Relaxed structures from a DFT study of these cases:
- the reaction Ni(SMe2)* + SMe2(g) → Ni(SMe2)2* at a top Ni atom (originally bonded to 5 Cl) on NiCl2(10-14)
- the reaction Ni(SMe2)2* + 2 Cl* → Ni vacancy + NiCl2(SMe2)2(g) at a top Ni atom (originally bonded to 5 Cl) on NiCl2(10-14)
- the reaction Ni* + 2 Cl* → Ni vacancy + NiCl2(g) at a top Ni atom (originally bonded to 5 Cl) on NiCl2(10-14)
- the reaction Ni* + 2 Cl* + 2 SMe2(g) → Ni vacancy + NiCl2(SMe2)2(g) at a top Ni atom (originally bonded to 5 Cl) on NiCl2(10-14)
- the etch reaction NiCl2(s) + 2 SMe2(g) → NiCl2(SMe2)2(g) of bulk NiCl2 (R-3m)
- a top Ni atom (originally bonded to 5 Cl) carrying 1 SMe2 on NiCl2(10-14)
- a top Ni atom (originally bonded to 5 Cl) carrying 2 SMe2 on NiCl2(10-14)

They can include metastable forms and reference structures, such as a clean host or a free molecule. Learned potentials proposed many of the starting structures, and made any amorphous part.

A slab (C4Cl48H12Ni24S2, net moment 48 μB), relaxed in r2SCAN+rVV10 with the first 18 atoms held:
90
Lattice="12.4831 0 0 -4.6805 11.5724 0 0 0 27.5" pbc="T T F"
Cl 9.55 1.821 6
Cl 6.689 3.749 6
Cl 3.828 5.678 6
Cl 0.968 7.607 6
Cl -1.893 9.536 6
Cl 7.73 11.464 6
Cl 4.924 1.132 6.312
Cl 2.064 3.06 6.312
Cl -0.797 4.989 6.312
Cl 8.825 6.918 6.312
Cl 5.965 8.847 6.312
Cl 3.104 10.775 6.312
Ni 7.295 1.563 6.384
Ni 4.435 3.492 6.384
Ni 1.574 5.42 6.384
Ni -1.287 7.349 6.384
Ni 8.336 9.278 6.384
Ni 5.475 11.207 6.384
Cl 2.52 0.634 8.748
Ni 4.87 1.051 8.706
Cl 7.226 1.462 8.702
Ni 1.993 2.972 8.717
Cl 4.365 3.385 8.7
Ni -0.866 4.894 8.74
Cl 1.501 5.315 8.701
Ni 8.767 6.817 8.728
Cl -1.36 7.243 8.703
Ni 5.91 8.762 8.711
Cl 8.261 9.168 8.7
Cl 0.701 10.286 8.743
Ni 3.055 10.703 8.709
Cl 5.407 11.102 8.702
Cl -0.347 2.575 8.769
Cl 9.27 4.505 8.789
Cl 6.405 6.425 8.773
Cl 3.554 8.365 8.752
Ni 2.479 0.587 11.124
Cl 4.836 0.974 11.099
Cl 1.978 2.897 11.088
Cl -0.885 4.856 11.13
Cl 8.707 6.78 11.107
Ni 3.514 8.309 11.122
Cl 5.854 8.711 11.109
Ni 0.655 10.224 11.109
Cl 3.002 10.63 11.109
Cl 0.137 0.14 11.199
Cl 9.755 2.134 11.223
Ni -0.435 2.506 11.185
Ni 9.244 4.399 11.221
Cl 4.005 5.975 11.193
Ni 6.379 6.377 11.153
Cl 1.156 7.881 11.174
Cl -1.698 9.802 11.178
Cl 6.841 4.034 11.299
Ni 0.159 0.138 13.505
Cl -0.234 2.415 13.537
Ni 3.946 5.902 13.501
Ni 1.085 7.793 13.48
Ni -1.741 9.729 13.489
Cl 0.617 10.153 13.538
Cl 2.525 0.505 13.561
Ni 6.857 4.112 13.636
Cl 9.124 4.523 13.571
Cl 6.288 6.411 13.592
Cl 3.449 8.254 13.569
Cl 1.693 5.63 13.948
Cl -1.149 7.542 13.946
Cl 4.565 3.757 13.95
Cl 8.516 9.507 13.984
Cl 5.739 11.309 14.089
Cl 7.281 2.249 15.024
Ni 9.348 1.371 15.179
H -0.914 4.232 15.288
H 2.825 10.234 15.29
H 0.281 2.045 16.004
H 10.123 4.846 16.125
H 1.74 11.402 16.081
C -1.455 4.254 16.232
H 5.213 9.664 16.173
C 2.53 10.674 16.241
S 10.536 2.592 16.725
C -0.323 1.819 16.881
H 2.201 9.9 16.935
H 12.014 0.744 16.962
H -0.834 4.655 17.034
S 3.928 11.541 16.967
C 5.058 10.145 17.137
H 6.008 10.519 17.515
H 0.154 2.195 17.786
H 4.633 9.451 17.86

A slab (C4Cl48H12Ni24S2, net moment 48 μB), relaxed in r2SCAN+rVV10 with the first 18 atoms held:
90
Lattice="12.4831 0 0 -4.6805 11.5724 0 0 0 27.5" pbc="T T F"
Cl 9.55 1.821 6
Cl 6.689 3.749 6
Cl 3.828 5.678 6
Cl 0.968 7.607 6
Cl -1.893 9.536 6
Cl 7.73 11.464 6
Cl 4.924 1.132 6.312
Cl 2.064 3.06 6.312
Cl -0.797 4.989 6.312
Cl 8.825 6.918 6.312
Cl 5.965 8.847 6.312
Cl 3.104 10.775 6.312
Ni 7.295 1.563 6.384
Ni 4.435 3.492 6.384
Ni 1.574 5.42 6.384
Ni -1.287 7.349 6.384
Ni 8.336 9.278 6.384
Ni 5.475 11.207 6.384
Cl 2.508 0.631 8.745
Ni 4.86 1.042 8.706
Cl 7.22 1.453 8.701
Ni 1.996 2.969 8.711
Cl 4.364 3.38 8.696
Ni -0.859 4.898 8.734
Cl 1.501 5.317 8.701
Ni 8.771 6.819 8.731
Cl -1.361 7.244 8.704
Ni 5.909 8.765 8.716
Cl 8.264 9.165 8.706
Cl 0.694 10.28 8.743
Ni 3.049 10.694 8.713
Cl 5.405 11.099 8.703
Cl -0.344 2.58 8.755
Cl 9.278 4.506 8.772
Cl 6.414 6.435 8.759
Cl 3.556 8.359 8.751
Ni 2.459 0.58 11.13
Cl 4.815 0.966 11.094
Cl 1.984 2.9 11.075
Cl 6.856 4.034 11.146
Cl -0.906 4.861 11.133
Ni 6.371 6.367 11.137
Cl 8.714 6.733 11.14
Ni 3.508 8.302 11.128
Cl 5.854 8.696 11.118
Ni 0.644 10.221 11.116
Cl 2.994 10.618 11.106
Cl 0.112 0.148 11.22
Cl 9.779 2.129 11.186
Ni -0.414 2.511 11.164
Ni 9.242 4.367 11.179
Cl 4 5.961 11.171
Cl 1.147 7.879 11.163
Cl -1.716 9.801 11.169
Ni 6.74 3.905 13.434
Ni 0.081 0.182 13.545
Cl -0.211 2.478 13.5
Ni 3.936 5.872 13.48
Ni 1.068 7.794 13.469
Ni -1.802 9.726 13.479
Cl 0.583 10.129 13.544
Cl 2.485 0.496 13.561
Cl 7.274 1.671 13.62
Cl 6.273 6.287 13.565
Cl 3.442 8.235 13.565
Cl 9.035 4.329 13.72
Cl 4.499 3.674 13.904
Cl 1.686 5.622 13.895
Cl -1.189 7.533 13.894
Cl 8.442 9.525 13.953
Cl 5.701 11.55 14.326
Ni 9.321 2.011 14.714
H -0.412 4.453 15.137
H 2.079 11.346 15.432
H -1.782 5.363 15.814
H 3.544 10.416 15.817
C -1.03 4.605 16.018
H 0.204 2.001 16.112
H 6.308 2.173 16.23
C 2.803 11.11 16.208
S 10.583 3.094 16.456
S 8.364 1.027 16.692
C -0.535 2.015 16.913
H -0.422 4.907 16.871
H 11.537 1.017 17.056
C 6.982 2.112 17.085
H 2.317 10.687 17.087
H 7.397 3.094 17.311
H -0.09 2.373 17.84
H 6.459 1.729 17.961

A slab (C4Cl48H12Ni24S2, net moment 48 μB), relaxed in r2SCAN+rVV10 with the first 18 atoms held:
90
Lattice="12.4831 0 0 -4.6805 11.5724 0 0 0 27.5" pbc="T T F"
Cl 9.55 1.821 6
Cl 6.689 3.749 6
Cl 3.828 5.678 6
Cl 0.968 7.607 6
Cl -1.893 9.536 6
Cl 7.73 11.464 6
Cl 4.924 1.132 6.312
Cl 2.064 3.06 6.312
Cl -0.797 4.989 6.312
Cl 8.825 6.918 6.312
Cl 5.965 8.847 6.312
Cl 3.104 10.775 6.312
Ni 7.295 1.563 6.384
Ni 4.435 3.492 6.384
Ni 1.574 5.42 6.384
Ni -1.287 7.349 6.384
Ni 8.336 9.278 6.384
Ni 5.475 11.207 6.384
Ni 4.868 1.051 8.718
Cl 7.221 1.458 8.703
Ni 1.992 2.975 8.734
Cl 4.355 3.384 8.707
Cl 9.279 4.504 8.741
Ni -0.857 4.896 8.73
Cl 1.507 5.313 8.704
Cl 6.403 6.418 8.746
Ni 8.764 6.821 8.708
Cl -1.355 7.239 8.7
Cl 3.549 8.357 8.747
Ni 5.906 8.755 8.708
Cl 8.259 9.17 8.697
Ni 3.05 10.696 8.714
Cl 5.403 11.096 8.702
Cl 2.518 0.647 8.765
Cl -0.34 2.576 8.769
Cl 0.695 10.289 8.756
Ni 2.47 0.583 11.146
Cl 4.825 0.976 11.12
Cl 1.931 2.893 11.145
Ni 9.242 4.402 11.138
Cl -0.878 4.839 11.124
Ni 6.379 6.352 11.129
Cl 8.706 6.776 11.071
Ni 3.514 8.289 11.121
Cl 5.853 8.683 11.097
Ni 0.659 10.225 11.132
Cl 3 10.616 11.108
Cl 0.125 0.163 11.163
Cl 9.753 2.14 11.162
Ni -0.459 2.491 11.182
Cl 6.85 4.009 11.221
Cl 4.01 5.943 11.177
Cl 1.155 7.876 11.171
Cl -1.695 9.803 11.174
Ni 0.048 0.016 13.456
Ni 6.907 3.995 13.545
Cl 9.159 4.549 13.463
Ni 3.979 5.843 13.487
Ni 1.107 7.776 13.477
Cl 3.457 8.203 13.55
Ni -1.76 9.713 13.482
Cl 2.437 0.465 13.571
Cl 6.308 6.341 13.563
Cl 0.623 10.14 13.569
Cl 5.576 11.289 13.639
Cl -0.416 2.304 13.747
Cl 1.716 5.589 13.912
Cl -1.141 7.533 13.902
Cl 8.474 9.414 13.887
Cl 4.629 3.689 13.96
Cl 7.527 1.928 14.445
Ni 9.82 1.745 14.779
H -1.19 5.033 15.008
H 4.464 9.814 15.61
H 3.015 10.842 15.556
H -0.012 4.077 15.939
H 8.787 5.237 15.916
C -0.96 4.607 15.982
C 3.836 10.489 16.181
S 10.261 3.421 16.464
S 9.544 0.301 16.702
H 7.952 3.904 16.745
C 8.852 4.516 16.729
H -0.917 5.385 16.743
H 3.46 9.992 17.075
H 7.478 1.405 17.242
H 8.976 5.025 17.684
C 8.358 1.094 17.806
H 8.843 1.952 18.264
H 8.081 0.382 18.582

A slab (C4Cl48H12Ni24S2, net moment 48 μB), relaxed in r2SCAN+rVV10 with the first 18 atoms held:
90
Lattice="12.4831 0 0 -4.6805 11.5724 0 0 0 27.5" pbc="T T F"
Cl 9.55 1.821 6
Cl 6.689 3.749 6
Cl 3.828 5.678 6
Cl 0.968 7.607 6
Cl -1.893 9.536 6
Cl 7.73 11.464 6
Cl 4.924 1.132 6.312
Cl 2.064 3.06 6.312
Cl -0.797 4.989 6.312
Cl 8.825 6.918 6.312
Cl 5.965 8.847 6.312
Cl 3.104 10.775 6.312
Ni 7.295 1.563 6.384
Ni 4.435 3.492 6.384
Ni 1.574 5.42 6.384
Ni -1.287 7.349 6.384
Ni 8.336 9.278 6.384
Ni 5.475 11.207 6.384
Cl 2.504 0.63 8.745
Ni 4.86 1.041 8.706
Cl 7.221 1.453 8.702
Ni 1.996 2.969 8.709
Cl 4.363 3.378 8.696
Ni -0.86 4.898 8.732
Cl 1.502 5.317 8.701
Ni 8.771 6.818 8.728
Cl -1.361 7.244 8.704
Cl 3.554 8.359 8.748
Ni 5.909 8.765 8.713
Cl 8.264 9.166 8.706
Cl 0.692 10.281 8.742
Ni 3.048 10.694 8.711
Cl 5.405 11.099 8.703
Cl -0.344 2.579 8.754
Cl 9.278 4.503 8.77
Cl 6.413 6.436 8.753
Ni 2.457 0.577 11.128
Cl 4.811 0.966 11.093
Cl 1.981 2.899 11.074
Cl 6.855 4.035 11.142
Cl -0.904 4.861 11.129
Ni 6.371 6.365 11.134
Cl 8.712 6.735 11.135
Ni 3.507 8.3 11.124
Cl 5.853 8.694 11.113
Ni 0.641 10.219 11.114
Cl 2.994 10.615 11.104
Cl 0.111 0.146 11.219
Cl 9.781 2.128 11.185
Ni -0.414 2.511 11.164
Ni 9.242 4.366 11.177
Cl 3.999 5.961 11.167
Cl 1.148 7.875 11.16
Cl -1.717 9.796 11.166
Ni 6.739 3.906 13.431
Ni 0.082 0.181 13.547
Cl -0.211 2.475 13.503
Ni 3.935 5.869 13.478
Ni 1.066 7.79 13.465
Ni -1.803 9.722 13.474
Cl 0.583 10.126 13.539
Cl 2.483 0.493 13.557
Cl 7.275 1.67 13.615
Cl 6.272 6.287 13.563
Cl 3.44 8.233 13.563
Cl 9.034 4.332 13.712
Cl 4.498 3.671 13.899
Cl 1.685 5.618 13.887
Cl -1.189 7.528 13.892
Cl 8.439 9.524 13.954
Cl 5.705 11.549 14.328
Ni 9.32 2.014 14.713
H -0.315 4.393 15.216
H 2.114 11.316 15.398
H -1.735 5.331 15.729
H 3.573 10.401 15.84
C -1.006 4.583 16.033
H 0.165 1.948 16.142
H 6.287 2.145 16.204
C 2.815 11.095 16.199
S 10.569 3.092 16.457
S 8.35 1.024 16.691
C -0.576 1.992 16.94
H -0.475 4.922 16.922
H 11.476 1.006 17.1
C 6.95 2.091 17.067
H 2.304 10.68 17.067
H 7.35 3.078 17.298
H 6.421 1.702 17.936
H -0.126 2.358 17.861

A slab (C4Cl48H12Ni24S2, net moment 48 μB), relaxed in r2SCAN+rVV10 with the first 18 atoms held:
90
Lattice="12.4831 0 0 -4.6805 11.5724 0 0 0 27.5" pbc="T T F"
Cl 9.55 1.821 6
Cl 6.689 3.749 6
Cl 3.828 5.678 6
Cl 0.968 7.607 6
Cl -1.893 9.536 6
Cl 7.73 11.464 6
Cl 4.924 1.132 6.312
Cl 2.064 3.06 6.312
Cl -0.797 4.989 6.312
Cl 8.825 6.918 6.312
Cl 5.965 8.847 6.312
Cl 3.104 10.775 6.312
Ni 7.295 1.563 6.384
Ni 4.435 3.492 6.384
Ni 1.574 5.42 6.384
Ni -1.287 7.349 6.384
Ni 8.336 9.278 6.384
Ni 5.475 11.207 6.384
Ni 4.867 1.055 8.724
Cl 7.238 1.457 8.698
Cl 4.383 3.398 8.697
Ni -0.839 4.917 8.745
Cl 1.516 5.334 8.696
Ni 8.777 6.841 8.716
Cl -1.355 7.266 8.694
Cl 3.547 8.342 8.729
Ni 5.906 8.755 8.689
Cl 8.26 9.189 8.697
Ni 3.036 10.683 8.688
Cl 5.402 11.102 8.705
Cl 2.51 0.67 8.85
Ni 2.014 2.992 8.755
Cl 9.301 4.505 8.835
Cl 6.428 6.417 8.756
Cl 0.675 10.291 8.76
Cl -0.332 2.592 8.896
Cl 4.907 1.016 11.099
Cl 2.065 3.015 11.139
Cl -0.844 4.978 11.124
Ni 6.397 6.389 11.143
Cl 8.727 6.861 11.091
Ni 3.502 8.276 11.105
Cl 5.854 8.693 11.058
Cl 2.999 10.607 11.053
Ni 9.307 4.545 11.236
Cl 4.039 5.95 11.197
Cl 1.149 7.891 11.198
Ni 0.657 10.246 11.151
Ni 2.542 0.681 11.275
Ni -0.3 2.647 11.335
Cl 6.944 4.076 11.302
Cl -1.684 9.885 11.312
Cl 0.214 0.337 11.58
Cl 9.837 2.257 11.582
H 5.408 11.234 12.399
C 5.185 10.883 13.402
Ni 3.984 5.896 13.521
Ni 1.121 7.827 13.52
Cl 3.468 8.216 13.544
H 5.588 9.884 13.546
Cl 2.792 0.698 13.637
Ni 6.919 4.143 13.619
Cl 9.248 4.794 13.607
Cl 6.332 6.457 13.575
Ni -1.628 9.894 13.644
Cl 0.755 10.204 13.573
H 4.114 10.918 13.585
Cl -0.17 2.895 13.661
Cl 4.676 3.778 14.011
Cl 1.739 5.65 13.968
Cl -1.098 7.659 14.032
Ni 0.485 0.511 14.183
Ni 9.966 2.59 14.158
Cl 7.648 2.088 14.326
Cl -3.814 9.741 14.252
S 10.681 0.396 14.541
H -1.024 5.102 15.779
H 5.861 10.191 16.09
C 5.532 11.229 16.106
H 4.45 11.303 16.212
H 8.832 5.104 16.271
Cl 0.786 1.044 16.364
H 0.017 3.765 16.368
S 10.23 3.144 16.454
C -0.899 4.329 16.536
H 7.935 3.639 16.766
H 10.737 0.203 16.885
C 8.849 4.214 16.899
H -0.892 4.762 17.536
H 8.958 4.494 17.946

A slab (C4Cl48H12Ni24S2, net moment 48 μB), relaxed in r2SCAN+rVV10 with the first 18 atoms held:
90
Lattice="12.4831 0 0 -4.6805 11.5724 0 0 0 27.5" pbc="T T F"
Cl 9.55 1.821 6
Cl 6.689 3.749 6
Cl 3.828 5.678 6
Cl 0.968 7.607 6
Cl -1.893 9.536 6
Cl 7.73 11.464 6
Cl 4.924 1.132 6.312
Cl 2.064 3.06 6.312
Cl -0.797 4.989 6.312
Cl 8.825 6.918 6.312
Cl 5.965 8.847 6.312
Cl 3.104 10.775 6.312
Ni 7.295 1.563 6.384
Ni 4.435 3.492 6.384
Ni 1.574 5.42 6.384
Ni -1.287 7.349 6.384
Ni 8.336 9.278 6.384
Ni 5.475 11.207 6.384
Ni 4.851 1.04 8.709
Cl 7.209 1.448 8.704
Ni 2.002 2.975 8.731
Cl 4.367 3.38 8.707
Ni -0.855 4.899 8.715
Cl 1.515 5.317 8.698
Ni 8.776 6.839 8.735
Cl -1.351 7.254 8.696
Cl 3.566 8.337 8.746
Ni 5.915 8.761 8.721
Cl 8.264 9.184 8.704
Cl 0.678 10.275 8.733
Ni 3.042 10.677 8.69
Cl 5.4 11.093 8.699
Cl 2.496 0.642 8.788
Cl -0.323 2.572 8.761
Cl 9.268 4.529 8.765
Cl 6.427 6.436 8.815
Cl 4.815 0.96 11.105
Cl 9.772 2.151 11.081
Cl 1.97 2.915 11.127
Cl -0.863 4.876 11.079
Cl 8.76 6.799 11.129
Cl 1.159 7.864 11.148
Ni 3.524 8.28 11.127
Cl 5.862 8.735 11.121
Ni 0.625 10.195 11.101
Cl 2.985 10.584 11.063
Ni 2.451 0.6 11.19
Ni -0.431 2.525 11.173
Ni 9.276 4.417 11.17
Cl 4.067 5.969 11.248
Ni 6.426 6.425 11.224
Cl -1.727 9.826 11.183
Cl 0.11 0.186 11.377
Cl 6.892 4.115 11.411
H 7.57 1.8 12.396
H 6.778 0.411 13.152
C 7.389 1.286 13.333
Cl 9.328 4.47 13.548
Ni 1.085 7.767 13.452
Ni -1.801 9.73 13.491
Cl 2.513 0.549 13.625
Cl -0.384 2.566 13.551
Ni 4.034 5.932 13.562
Cl 3.453 8.268 13.564
Cl 0.571 10.097 13.557
Cl 6.383 6.486 13.671
Ni 0.175 0.259 13.785
Cl -1.181 7.513 13.798
Ni 7.002 4.222 13.866
Cl 1.752 5.616 13.873
S 8.964 0.743 13.994
Cl 8.468 9.541 13.957
H 6.875 1.91 14.067
Cl 4.704 3.813 14.092
Ni 10.055 2.588 14.885
H 2.959 10.715 15.139
C 3.644 11.492 15.473
Cl 11.61 0.444 15.799
H 0.555 4.236 15.791
H -1.518 5.853 15.781
Cl 7.679 3.41 15.945
H 4.487 11.049 15.994
H 7.809 0.641 16.105
H 9.445 5.503 16.64
H 0.569 2.677 16.655
C 0.221 3.708 16.681
S 10.906 3.653 16.75
C -1.955 5.41 16.672
H 0.581 4.201 17.583
H -1.565 5.887 17.571

A slab (C4Cl48H12Ni24S2, net moment 48 μB), relaxed in r2SCAN+rVV10 with the first 18 atoms held:
90
Lattice="12.4831 0 0 -4.6805 11.5724 0 0 0 27.5" pbc="T T F"
Cl 9.55 1.821 6
Cl 6.689 3.749 6
Cl 3.828 5.678 6
Cl 0.968 7.607 6
Cl -1.893 9.536 6
Cl 7.73 11.464 6
Cl 4.924 1.132 6.312
Cl 2.064 3.06 6.312
Cl -0.797 4.989 6.312
Cl 8.825 6.918 6.312
Cl 5.965 8.847 6.312
Cl 3.104 10.775 6.312
Ni 7.295 1.563 6.384
Ni 4.435 3.492 6.384
Ni 1.574 5.42 6.384
Ni -1.287 7.349 6.384
Ni 8.336 9.278 6.384
Ni 5.475 11.207 6.384
Ni 4.861 1.045 8.687
Cl 7.226 1.458 8.704
Ni 2.012 2.99 8.716
Cl 4.383 3.39 8.697
Ni -0.846 4.926 8.749
Cl 1.523 5.329 8.695
Cl -1.345 7.266 8.697
Ni 5.918 8.767 8.723
Cl 8.269 9.195 8.698
Cl 0.682 10.275 8.728
Ni 3.046 10.68 8.684
Cl 5.401 11.116 8.698
Cl 2.498 0.651 8.759
Cl -0.349 2.599 8.84
Ni 8.782 6.848 8.758
Cl 3.568 8.342 8.756
Cl 9.292 4.524 8.904
Cl 6.444 6.436 8.85
Cl 2.989 10.612 11.046
Ni 2.484 0.615 11.149
Cl 4.826 0.973 11.055
Cl 2.054 2.952 11.089
Cl -0.789 4.948 11.129
Cl 8.781 6.903 11.146
Ni 3.532 8.308 11.146
Cl 5.863 8.788 11.098
Ni 0.638 10.21 11.104
Ni -0.311 2.619 11.242
Cl 1.163 7.886 11.196
Cl -1.715 9.836 11.201
Cl 0.138 0.252 11.319
Ni 9.331 4.573 11.345
Cl 4.073 6.005 11.304
Ni 6.439 6.471 11.272
Cl 9.855 2.258 11.587
Cl 6.994 4.183 11.578
H 7.486 1.536 12.359
C 7.174 1.183 13.337
H 6.09 1.174 13.403
H 7.599 0.202 13.537
Ni 1.117 7.84 13.518
Ni -1.747 9.773 13.524
Cl 0.604 10.166 13.548
Ni 0.213 0.269 13.648
Cl 2.579 0.584 13.577
Cl -0.053 2.664 13.601
Ni 4.052 6.055 13.633
Cl 6.357 6.7 13.635
Cl 3.457 8.384 13.571
Cl 9.49 4.772 13.684
Cl 1.783 5.717 14.022
Cl -1.133 7.595 13.961
Cl 8.515 9.619 14.024
Ni 10.103 2.497 14.201
Cl 4.721 3.959 14.217
Ni 7.031 4.488 14.165
Cl 10.519 0.172 14.363
S 7.774 2.328 14.555
H -0.639 4.995 15.671
H 5.989 1.425 15.799
C 7.044 1.589 16.021
H 7.548 0.647 16.233
S 10.977 2.904 16.357
Cl 7.363 4.963 16.367
H 10.235 5.189 16.427
C -1.284 4.687 16.492
H 7.141 2.307 16.83
H -0.793 4.897 17.442
H 8.953 3.297 17.589
H 9.516 1.588 17.671
C 9.812 2.635 17.701
H 10.328 2.833 18.641

A molecule (C4Cl2H12NiS2, net moment 2 μB), relaxed in r2SCAN+rVV10:
21
C4Cl2H12NiS2
Ni -0.283 0.103 -0.842
Cl -1.147 -1.752 -1.605
Cl 0.099 2.143 -1.524
S -1.434 0.31 1.119
C -3.075 0.621 0.439
C -1.036 1.945 1.764
H -3.024 1.436 -0.283
H -3.382 -0.296 -0.059
H -3.762 0.863 1.249
H -1.713 2.181 2.584
H -1.096 2.68 0.965
H -0.013 1.9 2.134
S 1.784 -0.45 -0.05
C 2.681 -0.461 -1.614
C 1.73 -2.216 0.304
H 2.161 -1.098 -2.33
H 2.69 0.566 -1.972
H 3.697 -0.815 -1.447
H 2.741 -2.576 0.49
H 1.258 -2.742 -0.523
H 1.125 -2.342 1.2

A molecule (C4Cl2H12NiS2, net moment 2 μB), relaxed in r2SCAN+rVV10:
21
C4Cl2H12NiS2
Ni -1.35 1.273 -0.65
Cl -2.749 0.105 -1.869
Cl -0.783 3.226 0.168
S -1.597 0.126 1.295
C -0.315 0.592 2.467
C -1.203 -1.605 1.005
H -0.417 1.665 2.616
H -0.469 0.06 3.405
H 0.674 0.379 2.066
H -1.822 -1.921 0.167
H -1.44 -2.192 1.892
H -0.149 -1.718 0.754
S 0.564 0.838 -1.791
C 1.956 0.905 -0.653
C 0.612 -0.883 -2.313
H 1.895 1.872 -0.156
H 1.886 0.103 0.081
H 2.89 0.823 -1.207
H -0.276 -1.039 -2.921
H 1.513 -1.059 -2.9
H 0.581 -1.55 -1.454

A molecule (C4Cl2H12NiS2), relaxed in r2SCAN+rVV10:
21
C4Cl2H12NiS2
Ni -0.181 0.171 0.097
Cl 1.268 -1.187 -0.682
Cl -1.658 1.553 0.891
S 0.661 0.194 2.113
C 1.385 1.842 2.264
C 2.172 -0.772 2.269
H 2.128 1.994 1.484
H 0.571 2.553 2.158
H 1.842 1.928 3.25
H 2.56 -0.615 3.275
H 2.899 -0.483 1.513
H 1.91 -1.816 2.126
S -1.268 0.373 -1.787
C -2.822 -0.497 -1.491
C -0.625 -0.677 -3.101
H -2.622 -1.531 -1.213
H -3.42 -0.455 -2.401
H -3.323 0.023 -0.68
H 0.37 -0.318 -3.349
H -0.558 -1.711 -2.775
H -1.289 -0.571 -3.959
